Relaxed crystal structures

KPtAg (Imma), relaxed in r2SCAN:
{"group": "Imma", "cell": {"a": 5.549, "b": 5.733, "c": 7.971}, "sites": [["K", "4e", 0, 0.25, 0.6212], ["Pt", "4c", 0.25, 0.25, 0.25], ["Ag", "4a", 0, 0, 0]]}

Pt4Ag (R-3m), relaxed in r2SCAN:
{"group": "R-3m", "cell": {"a": 2.771, "c": 35.138}, "sites": [["Pt", "6c", 0, 0, 0.1995], ["Pt", "6c", 0, 0, 0.4012], ["Ag", "3a", 0, 0, 0]]}

PtAg2 (P-3m1), relaxed in r2SCAN:
{"group": "P-3m1", "cell": {"a": 2.819, "c": 7.112}, "sites": [["Pt", "1a", 0, 0, 0], ["Ag", "2d", "1/3", "2/3", 0.3321]]}

Pt13Ag3 (P-6m2), relaxed in r2SCAN:
{"group": "P-6m2", "cell": {"a": 5.575, "c": 9.263}, "sites": [["Pt", "1a", 0, 0, 0], ["Pt", "3j", 0.4972, 0.5028, 0], ["Pt", "3k", 0.8365, 0.1635, 0.5], ["Pt", "6n", 0.1661, 0.8339, 0.2495], ["Ag", "1d", "1/3", "2/3", 0.5], ["Ag", "2i", "2/3", "1/3", 0.2515]]}

Pt4Ag7 (Cm), relaxed in r2SCAN:
{"group": "Cm", "cell": {"a": 12.537, "b": 2.82, "c": 11.822, "beta": 120.39}, "sites": [["Pt", "2a", 0, 0, 0], ["Pt", "2a", 0.0861, 0, 0.6357], ["Pt", "2a", 0.1752, 0, 0.2727], ["Pt", "2a", 0.7175, 0, 0.0966], ["Ag", "2a", 0.2723, 0, 0.9181], ["Ag", "2a", 0.3608, 0, 0.5472], ["Ag", "2a", 0.448, 0, 0.1812], ["Ag", "2a", 0.5422, 0, 0.8176], ["Ag", "2a", 0.6325, 0, 0.4551], ["Ag", "2a", 0.8113, 0, 0.7321], ["Ag", "2a", 0.9021, 0, 0.3636]]}

PtAg3 (Pmmm), relaxed in r2SCAN:
{"group": "Pmmm", "cell": {"a": 5.718, "b": 2.84, "c": 4.097}, "sites": [["Pt", "1a", 0, 0, 0], ["Ag", "1b", 0.5, 0, 0], ["Ag", "2l", 0.2459, 0.5, 0.5]]}

Pt4Ag7 (Cm), relaxed in PBEsol:
{"group": "Cm", "cell": {"a": 12.399, "b": 2.797, "c": 11.692, "beta": 120.31}, "sites": [["Pt", "2a", 0, 0, 0], ["Pt", "2a", 0.0867, 0, 0.6356], ["Pt", "2a", 0.1758, 0, 0.272], ["Pt", "2a", 0.7183, 0, 0.0954], ["Ag", "2a", 0.2721, 0, 0.9162], ["Ag", "2a", 0.361, 0, 0.5467], ["Ag", "2a", 0.4485, 0, 0.1807], ["Ag", "2a", 0.5424, 0, 0.8173], ["Ag", "2a", 0.6327, 0, 0.4547], ["Ag", "2a", 0.8121, 0, 0.7308], ["Ag", "2a", 0.9029, 0, 0.3634]]}

RbPtAg (Pc), relaxed in r2SCAN:
{"group": "Pc", "cell": {"a": 5.953, "b": 5.529, "c": 4.736, "beta": 91.77}, "sites": [["Rb", "2a", 0, 0.2363, 0], ["Pt", "2a", 0.4968, 0.1068, 0.7295], ["Ag", "2a", 0.5023, 0.3843, 0.2456]]}
